Relaxed structures from a DFT study of InMe3 adsorbed on bare Ti(0001)

They can include metastable forms and reference structures, such as a clean host or a free molecule. Learned potentials proposed many of the starting structures, and made any amorphous part.

A slab (C3H9InTi64, net moment 4.7 μB), relaxed in r2SCAN+rVV10 with the first 32 atoms held:
77
Lattice="11.7103 0 0 -5.8552 10.1414 0 0 0 28" pbc="T T F"
Ti 0 1.69 5
Ti 2.928 1.69 5
Ti 5.855 1.69 5
Ti 8.783 1.69 5
Ti -1.464 4.226 5
Ti 1.464 4.226 5
Ti 4.391 4.226 5
Ti 7.319 4.226 5
Ti -2.928 6.761 5
Ti 0 6.761 5
Ti 2.928 6.761 5
Ti 5.855 6.761 5
Ti -4.391 9.296 5
Ti -1.464 9.296 5
Ti 1.464 9.296 5
Ti 4.391 9.296 5
Ti 1.464 0.845 7.313
Ti 4.391 0.845 7.313
Ti 7.319 0.845 7.313
Ti 10.246 0.845 7.313
Ti 0 3.381 7.313
Ti 2.928 3.381 7.313
Ti 5.855 3.381 7.313
Ti 8.783 3.381 7.313
Ti -1.464 5.916 7.313
Ti 1.464 5.916 7.313
Ti 4.391 5.916 7.313
Ti 7.319 5.916 7.313
Ti -2.928 8.451 7.313
Ti 0 8.451 7.313
Ti 2.928 8.451 7.313
Ti 5.855 8.451 7.313
Ti -1.467 4.072 9.648
Ti 0.134 6.843 9.648
Ti 2.941 1.657 9.716
Ti 4.429 4.232 9.716
Ti -3.028 6.819 9.671
Ti 4.429 9.276 9.743
Ti 5.863 1.686 9.773
Ti 8.718 1.687 9.751
Ti 0.068 1.776 9.81
Ti 1.321 4.309 9.85
Ti 7.385 4.275 9.761
Ti 2.888 6.66 9.812
Ti 5.831 6.752 9.811
Ti -1.475 9.216 9.761
Ti -4.396 9.322 9.81
Ti 1.435 9.355 9.752
Ti -1.381 5.869 11.568
Ti 2.916 3.389 11.821
Ti 4.403 0.797 11.931
Ti 10.239 0.865 11.868
Ti 5.904 3.397 11.931
Ti 2.907 8.449 11.869
Ti 7.315 0.85 12.015
Ti 1.506 0.889 11.962
Ti 8.849 3.405 11.956
Ti 4.374 5.858 11.964
Ti 7.395 5.919 12.016
Ti -2.893 8.387 12.015
Ti 0.01 8.386 11.955
Ti 5.864 8.446 12.003
Ti -0.086 3.464 12.462
Ti 1.342 5.952 12.462
H -0.68 2.331 14.169
In -1.122 5.702 14.235
H 2.011 7.045 14.168
H 0.934 3.106 14.375
H 2.166 5.263 14.382
C -0.163 3.265 14.525
C 1.47 6.126 14.525
H -0.358 3.35 15.591
H 1.293 6.256 15.589
C -1.63 5.969 16.323
H -2.547 5.425 16.55
H -1.789 7.027 16.532
H -0.831 5.598 16.967

A slab (C3H9InTi64, net moment 5 μB), relaxed in r2SCAN+rVV10 with the first 32 atoms held:
77
Lattice="11.7103 0 0 -5.8552 10.1414 0 0 0 28" pbc="T T F"
Ti 0 1.69 5
Ti 2.928 1.69 5
Ti 5.855 1.69 5
Ti 8.783 1.69 5
Ti -1.464 4.226 5
Ti 1.464 4.226 5
Ti 4.391 4.226 5
Ti 7.319 4.226 5
Ti -2.928 6.761 5
Ti 0 6.761 5
Ti 2.928 6.761 5
Ti 5.855 6.761 5
Ti -4.391 9.296 5
Ti -1.464 9.296 5
Ti 1.464 9.296 5
Ti 4.391 9.296 5
Ti 1.464 0.845 7.313
Ti 4.391 0.845 7.313
Ti 7.319 0.845 7.313
Ti 10.246 0.845 7.313
Ti 0 3.381 7.313
Ti 2.928 3.381 7.313
Ti 5.855 3.381 7.313
Ti 8.783 3.381 7.313
Ti -1.464 5.916 7.313
Ti 1.464 5.916 7.313
Ti 4.391 5.916 7.313
Ti 7.319 5.916 7.313
Ti -2.928 8.451 7.313
Ti 0 8.451 7.313
Ti 2.928 8.451 7.313
Ti 5.855 8.451 7.313
Ti 8.791 1.543 9.646
Ti -1.346 4.289 9.631
Ti 2.92 1.678 9.737
Ti 7.17 4.301 9.688
Ti -4.388 9.305 9.744
Ti -0.061 1.728 9.795
Ti 5.932 1.774 9.792
Ti 1.472 4.209 9.758
Ti 4.406 4.171 9.818
Ti -2.94 6.662 9.794
Ti -0.02 6.786 9.783
Ti 2.939 6.756 9.774
Ti 5.895 6.805 9.802
Ti -1.444 9.298 9.763
Ti 1.414 9.327 9.806
Ti 4.434 9.313 9.77
Ti 8.799 3.377 11.549
Ti 1.452 0.848 11.945
Ti 2.891 3.36 11.934
Ti -2.938 8.414 11.919
Ti 2.937 8.493 11.942
Ti 4.461 0.903 11.961
Ti 10.196 0.904 12.038
Ti -0.055 3.391 12.021
Ti -1.487 5.834 12.029
Ti 1.46 5.905 11.954
Ti 4.438 5.885 11.988
Ti -0.009 8.416 11.98
Ti 5.869 8.492 11.966
Ti 7.322 0.964 12.081
Ti 7.328 5.821 12.09
Ti 5.933 3.36 12.229
C 5.79 1.488 13.798
C 5.794 5.257 13.78
H 4.901 0.914 14.138
In 9.143 3.367 14.099
H 6.642 0.919 14.227
H 4.906 5.802 14.164
H 6.643 5.815 14.228
H 5.754 2.393 14.423
H 5.777 4.321 14.363
C 8.918 3.372 16.258
H 7.964 2.92 16.534
H 8.948 4.394 16.636
H 9.723 2.799 16.717

A slab (C3H9InTi64, net moment 5.3 μB), relaxed in r2SCAN+rVV10 with the first 32 atoms held:
77
Lattice="11.7103 0 0 -5.8552 10.1414 0 0 0 28" pbc="T T F"
Ti 0 1.69 5
Ti 2.928 1.69 5
Ti 5.855 1.69 5
Ti 8.783 1.69 5
Ti -1.464 4.226 5
Ti 1.464 4.226 5
Ti 4.391 4.226 5
Ti 7.319 4.226 5
Ti -2.928 6.761 5
Ti 0 6.761 5
Ti 2.928 6.761 5
Ti 5.855 6.761 5
Ti -4.391 9.296 5
Ti -1.464 9.296 5
Ti 1.464 9.296 5
Ti 4.391 9.296 5
Ti 1.464 0.845 7.313
Ti 4.391 0.845 7.313
Ti 7.319 0.845 7.313
Ti 10.246 0.845 7.313
Ti 0 3.381 7.313
Ti 2.928 3.381 7.313
Ti 5.855 3.381 7.313
Ti 8.783 3.381 7.313
Ti -1.464 5.916 7.313
Ti 1.464 5.916 7.313
Ti 4.391 5.916 7.313
Ti 7.319 5.916 7.313
Ti -2.928 8.451 7.313
Ti 0 8.451 7.313
Ti 2.928 8.451 7.313
Ti 5.855 8.451 7.313
Ti 5.988 1.752 9.649
Ti -1.474 9.152 9.649
Ti 2.8 1.773 9.658
Ti -1.444 4.209 9.748
Ti 2.923 6.767 9.732
Ti 4.408 9.276 9.749
Ti 8.79 1.646 9.782
Ti -0.007 1.65 9.785
Ti 4.377 4.124 9.78
Ti 1.504 4.255 9.806
Ti 7.301 4.284 9.802
Ti 5.88 6.75 9.783
Ti -2.992 6.773 9.806
Ti 0.038 6.775 9.757
Ti 1.395 9.338 9.8
Ti -4.319 9.363 9.8
Ti 4.397 0.84 11.554
Ti 8.779 3.376 11.942
Ti -1.45 5.918 11.908
Ti 4.365 5.864 11.899
Ti 2.92 8.461 11.93
Ti 10.25 0.814 11.956
Ti 5.838 3.321 12.019
Ti 0.031 3.36 11.981
Ti 1.468 5.952 11.957
Ti -0.063 8.502 12.029
Ti 5.927 8.461 11.979
Ti 1.552 0.903 12.073
Ti 7.259 0.855 12.052
Ti 2.945 3.304 12.105
Ti 7.309 5.941 12.074
Ti -2.906 8.49 12.08
C 1.373 2.583 13.744
C 7.294 7.628 13.727
In 4.635 0.703 14.114
H 1.35 1.591 14.241
H 0.477 3.094 14.154
H 2.215 3.104 14.245
H 7.297 6.625 14.205
H -3.546 8.133 14.198
H 6.427 8.129 14.201
C 4.491 0.756 16.279
H 3.635 1.362 16.58
H 5.397 1.192 16.701
H -1.489 9.889 16.672

A slab (Ti64, net moment 4.7 μB), relaxed in r2SCAN+rVV10 with the first 32 atoms held:
64
Lattice="11.7103 0 0 -5.8552 10.1414 0 0 0 24" pbc="T T F"
Ti 0 1.69 5
Ti 2.928 1.69 5
Ti 5.855 1.69 5
Ti 8.783 1.69 5
Ti -1.464 4.226 5
Ti 1.464 4.226 5
Ti 4.391 4.226 5
Ti 7.319 4.226 5
Ti -2.928 6.761 5
Ti 0 6.761 5
Ti 2.928 6.761 5
Ti 5.855 6.761 5
Ti -4.391 9.296 5
Ti -1.464 9.296 5
Ti 1.464 9.296 5
Ti 4.391 9.296 5
Ti 1.464 0.845 7.313
Ti 4.391 0.845 7.313
Ti 7.319 0.845 7.313
Ti 10.246 0.845 7.313
Ti 0 3.381 7.313
Ti 2.928 3.381 7.313
Ti 5.855 3.381 7.313
Ti 8.783 3.381 7.313
Ti -1.464 5.916 7.313
Ti 1.464 5.916 7.313
Ti 4.391 5.916 7.313
Ti 7.319 5.916 7.313
Ti -2.928 8.451 7.313
Ti 0 8.451 7.313
Ti 2.928 8.451 7.313
Ti 5.855 8.451 7.313
Ti -1.455 4.158 9.732
Ti -2.975 6.789 9.729
Ti 0.063 6.787 9.732
Ti 0.027 1.699 9.776
Ti 2.93 1.681 9.762
Ti 5.875 1.679 9.764
Ti 8.767 1.689 9.777
Ti 1.43 4.245 9.764
Ti 4.401 4.229 9.762
Ti 7.36 4.246 9.763
Ti 2.933 6.734 9.777
Ti 5.857 6.744 9.776
Ti -4.375 9.304 9.776
Ti -1.461 9.251 9.763
Ti 1.457 9.311 9.777
Ti 4.403 9.29 9.787
Ti -1.464 5.916 11.787
Ti 4.4 0.823 11.941
Ti 2.914 3.389 11.936
Ti 5.88 3.385 11.941
Ti 1.458 0.834 11.977
Ti 7.341 0.833 11.987
Ti 10.255 0.871 11.957
Ti 0.017 3.393 11.989
Ti 8.775 3.387 11.982
Ti 1.461 5.895 11.989
Ti 4.399 5.927 11.977
Ti 7.328 5.896 11.984
Ti 2.91 8.432 11.957
Ti 5.889 8.432 11.967
Ti -2.906 8.454 11.985
Ti -0.01 8.455 11.982

A slab (C3H9InTi64, net moment 9.8 μB), relaxed in rev-vdW-DF2 with the first 32 atoms held:
77
Lattice="11.6682 0 0 -5.8341 10.1049 0 0 0 27.8992" pbc="T T F"
Ti 0 1.684 4.982
Ti 2.917 1.684 4.982
Ti 5.834 1.684 4.982
Ti 8.751 1.684 4.982
Ti -1.459 4.211 4.982
Ti 1.459 4.211 4.982
Ti 4.375 4.211 4.982
Ti 7.293 4.211 4.982
Ti -2.917 6.737 4.982
Ti 0 6.737 4.982
Ti 2.917 6.737 4.982
Ti 5.834 6.737 4.982
Ti -4.375 9.262 4.982
Ti -1.459 9.262 4.982
Ti 1.459 9.262 4.982
Ti 4.375 9.262 4.982
Ti 1.459 0.842 7.287
Ti 4.375 0.842 7.287
Ti 7.293 0.842 7.287
Ti 10.209 0.842 7.287
Ti 0 3.369 7.287
Ti 2.918 3.369 7.287
Ti 5.834 3.369 7.287
Ti 8.751 3.369 7.287
Ti -1.459 5.895 7.287
Ti 1.459 5.895 7.287
Ti 4.375 5.895 7.287
Ti 7.293 5.895 7.287
Ti -2.917 8.421 7.287
Ti 0 8.421 7.287
Ti 2.918 8.421 7.287
Ti 5.834 8.421 7.287
Ti 2.92 1.64 9.636
Ti -1.466 4.057 9.606
Ti 4.417 4.231 9.636
Ti -3.039 6.808 9.622
Ti 0.13 6.82 9.607
Ti 4.431 9.234 9.632
Ti 5.831 1.687 9.7
Ti 8.668 1.688 9.652
Ti 1.307 4.298 9.745
Ti 7.363 4.269 9.697
Ti 5.787 6.727 9.666
Ti -1.474 9.172 9.697
Ti -4.388 9.309 9.667
Ti 1.41 9.333 9.651
Ti 0.091 1.772 9.757
Ti 2.888 6.614 9.756
Ti -1.402 5.862 11.549
Ti 10.178 0.853 11.732
Ti 2.872 3.395 11.692
Ti 2.893 8.446 11.728
Ti 4.378 0.819 11.821
Ti 5.855 3.377 11.822
Ti 5.88 8.395 11.821
Ti 7.301 0.836 11.898
Ti 1.525 0.85 11.864
Ti 8.838 3.353 11.851
Ti 4.402 5.833 11.864
Ti 7.297 5.914 11.895
Ti -2.931 8.406 11.897
Ti 0.057 8.351 11.853
Ti -0.069 3.431 12.379
Ti 1.378 5.925 12.378
H -0.737 2.322 14.042
H 2.02 7.055 14.036
H 0.984 2.943 14.17
H 2.323 5.251 14.169
In -0.932 5.606 14.251
C -0.094 3.17 14.44
C 1.598 6.08 14.438
H -0.181 3.154 15.531
H 1.573 6.167 15.529
C -1.476 5.921 16.335
H -2.449 5.455 16.533
H -1.548 6.998 16.533
H -0.718 5.479 16.996

A slab (C3H9InTi64, net moment 3.1 μB), relaxed in vdW-DF2 with the first 32 atoms held:
77
Lattice="11.8977 0 0 -5.9488 10.3037 0 0 0 28.448" pbc="T T F"
Ti 0 1.717 5.08
Ti 2.975 1.717 5.08
Ti 5.949 1.717 5.08
Ti 8.924 1.717 5.08
Ti -1.487 4.294 5.08
Ti 1.487 4.294 5.08
Ti 4.461 4.294 5.08
Ti 7.436 4.294 5.08
Ti -2.975 6.869 5.08
Ti 0 6.869 5.08
Ti 2.975 6.869 5.08
Ti 5.949 6.869 5.08
Ti -4.461 9.445 5.08
Ti -1.487 9.445 5.08
Ti 1.487 9.445 5.08
Ti 4.461 9.445 5.08
Ti 1.487 0.859 7.43
Ti 4.461 0.859 7.43
Ti 7.436 0.859 7.43
Ti 10.41 0.859 7.43
Ti 0 3.435 7.43
Ti 2.975 3.435 7.43
Ti 5.949 3.435 7.43
Ti 8.924 3.435 7.43
Ti -1.487 6.011 7.43
Ti 1.487 6.011 7.43
Ti 4.461 6.011 7.43
Ti 7.436 6.011 7.43
Ti -2.975 8.586 7.43
Ti 0 8.586 7.43
Ti 2.975 8.586 7.43
Ti 5.949 8.586 7.43
Ti 7.47 4.233 9.849
Ti 1.423 4.33 9.847
Ti -2.983 6.874 9.774
Ti 5.923 6.914 9.844
Ti -4.514 9.445 9.844
Ti -1.418 9.446 9.849
Ti 4.439 9.458 9.845
Ti 0.023 1.733 9.912
Ti 2.976 1.655 9.871
Ti 5.891 1.75 9.856
Ti 8.961 1.752 9.878
Ti -1.514 4.247 9.877
Ti 4.517 4.324 9.871
Ti 2.973 6.841 9.912
Ti 0.027 6.916 9.877
Ti 1.477 9.395 9.878
Ti 7.421 0.868 11.992
Ti 2.94 3.455 11.994
Ti -1.512 6.025 12.013
Ti 7.446 5.99 11.997
Ti -2.951 8.588 11.997
Ti 1.526 0.826 12.092
Ti 4.477 0.82 12.102
Ti 10.411 0.831 12.12
Ti 5.99 3.441 12.102
Ti 0.019 3.458 12.143
Ti 1.477 5.983 12.143
Ti 4.51 5.993 12.093
Ti 2.999 8.6 12.12
Ti 5.917 8.605 12.104
Ti 8.917 3.438 12.192
Ti -0.006 8.591 12.192
C -1.453 2.538 13.875
C 1.538 7.717 13.875
H 10.464 1.523 14.317
H -0.581 3.041 14.335
H 1.538 6.71 14.335
H 2.426 8.208 14.317
H 9.577 3.022 14.363
In -3.073 6.927 14.415
H 0.685 8.226 14.364
C -2.999 6.881 16.655
H 8.035 6.33 17.026
H -2.08 6.39 16.973
H -3.022 7.904 17.031

A slab (C3H9InTi64, net moment 9.6 μB), relaxed in rev-vdW-DF2 with the first 32 atoms held:
77
Lattice="11.6682 0 0 -5.8341 10.1049 0 0 0 27.8992" pbc="T T F"
Ti 0 1.684 4.982
Ti 2.917 1.684 4.982
Ti 5.834 1.684 4.982
Ti 8.751 1.684 4.982
Ti -1.459 4.211 4.982
Ti 1.459 4.211 4.982
Ti 4.375 4.211 4.982
Ti 7.293 4.211 4.982
Ti -2.917 6.737 4.982
Ti 0 6.737 4.982
Ti 2.917 6.737 4.982
Ti 5.834 6.737 4.982
Ti -4.375 9.262 4.982
Ti -1.459 9.262 4.982
Ti 1.459 9.262 4.982
Ti 4.375 9.262 4.982
Ti 1.459 0.842 7.287
Ti 4.375 0.842 7.287
Ti 7.293 0.842 7.287
Ti 10.209 0.842 7.287
Ti 0 3.369 7.287
Ti 2.918 3.369 7.287
Ti 5.834 3.369 7.287
Ti 8.751 3.369 7.287
Ti -1.459 5.895 7.287
Ti 1.459 5.895 7.287
Ti 4.375 5.895 7.287
Ti 7.293 5.895 7.287
Ti -2.917 8.421 7.287
Ti 0 8.421 7.287
Ti 2.918 8.421 7.287
Ti 5.834 8.421 7.287
Ti -0.158 1.776 9.594
Ti 3.056 1.767 9.575
Ti 2.905 6.743 9.639
Ti -4.377 9.101 9.576
Ti 5.867 1.614 9.687
Ti 8.713 1.617 9.692
Ti 1.447 4.106 9.735
Ti 7.269 4.225 9.674
Ti -1.419 4.277 9.692
Ti 4.322 4.279 9.69
Ti -2.839 6.743 9.688
Ti -0.016 6.701 9.678
Ti 5.748 6.749 9.69
Ti -1.563 9.323 9.692
Ti 1.481 9.295 9.678
Ti 4.46 9.326 9.735
Ti 1.435 0.856 11.494
Ti 5.793 3.326 11.807
Ti 8.757 3.365 11.773
Ti 1.481 5.89 11.846
Ti 7.309 5.952 11.807
Ti -0.029 8.437 11.752
Ti 2.932 8.404 11.846
Ti 7.288 0.823 11.948
Ti 4.338 0.878 11.926
Ti 2.94 3.279 11.911
Ti -1.444 5.908 11.948
Ti 4.327 5.923 11.875
Ti -2.967 8.436 11.927
Ti 5.923 8.446 11.911
Ti 10.239 0.889 11.97
Ti -0.025 3.32 11.971
C 0.057 5.099 13.561
C 2.906 10.032 13.561
H 9.621 0.435 14.04
H 0.058 4.083 14.04
H 0.96 5.587 14.008
H 2.936 9.006 14.007
H 7.869 0.401 14.079
In 1.38 0.89 14.082
H -0.789 5.617 14.078
C 1.366 0.905 16.267
H 2.085 0.165 16.64
H 0.362 0.655 16.634
H 1.65 1.902 16.63

A slab (C3H9InTi64, net moment 2.9 μB), relaxed in vdW-DF2 with the first 32 atoms held:
77
Lattice="11.8977 0 0 -5.9488 10.3037 0 0 0 28.448" pbc="T T F"
Ti 0 1.717 5.08
Ti 2.975 1.717 5.08
Ti 5.949 1.717 5.08
Ti 8.924 1.717 5.08
Ti -1.487 4.294 5.08
Ti 1.487 4.294 5.08
Ti 4.461 4.294 5.08
Ti 7.436 4.294 5.08
Ti -2.975 6.869 5.08
Ti 0 6.869 5.08
Ti 2.975 6.869 5.08
Ti 5.949 6.869 5.08
Ti -4.461 9.445 5.08
Ti -1.487 9.445 5.08
Ti 1.487 9.445 5.08
Ti 4.461 9.445 5.08
Ti 1.487 0.859 7.43
Ti 4.461 0.859 7.43
Ti 7.436 0.859 7.43
Ti 10.41 0.859 7.43
Ti 0 3.435 7.43
Ti 2.975 3.435 7.43
Ti 5.949 3.435 7.43
Ti 8.924 3.435 7.43
Ti -1.487 6.011 7.43
Ti 1.487 6.011 7.43
Ti 4.461 6.011 7.43
Ti 7.436 6.011 7.43
Ti -2.975 8.586 7.43
Ti 0 8.586 7.43
Ti 2.975 8.586 7.43
Ti 5.949 8.586 7.43
Ti -0.149 1.804 9.791
Ti 3.098 1.788 9.77
Ti 2.959 6.879 9.833
Ti -4.461 9.302 9.77
Ti 8.888 1.649 9.883
Ti 5.984 1.653 9.872
Ti 1.48 4.204 9.94
Ti 4.419 4.347 9.875
Ti 7.409 4.309 9.853
Ti -1.445 4.358 9.883
Ti -0.014 6.829 9.874
Ti -2.901 6.87 9.872
Ti 5.881 6.879 9.875
Ti -1.582 9.5 9.872
Ti 1.515 9.477 9.874
Ti 4.536 9.496 9.94
Ti 1.462 0.873 11.763
Ti 5.924 3.391 12.04
Ti 8.922 3.436 11.991
Ti 7.462 6.054 12.041
Ti -0.033 8.605 11.979
Ti 4.439 0.891 12.145
Ti 3.015 3.345 12.136
Ti 1.511 6.019 12.094
Ti 4.413 6.039 12.086
Ti -3.013 8.59 12.145
Ti 2.979 8.562 12.094
Ti 6.047 8.597 12.136
Ti 7.427 0.843 12.179
Ti 10.441 0.909 12.196
Ti -0.028 3.383 12.196
Ti -1.478 6.026 12.18
C 0.043 5.193 13.881
C 2.959 10.247 13.88
H 9.78 0.449 14.342
H 0.044 4.185 14.343
H 0.934 5.681 14.318
H 2.984 9.233 14.319
H 8.04 0.422 14.375
In 1.605 0.792 14.412
H -0.805 5.704 14.376
C 1.599 0.805 16.66
H 2.624 0.892 17.018
H 1.012 1.654 17.009
H -4.79 10.18 17.022
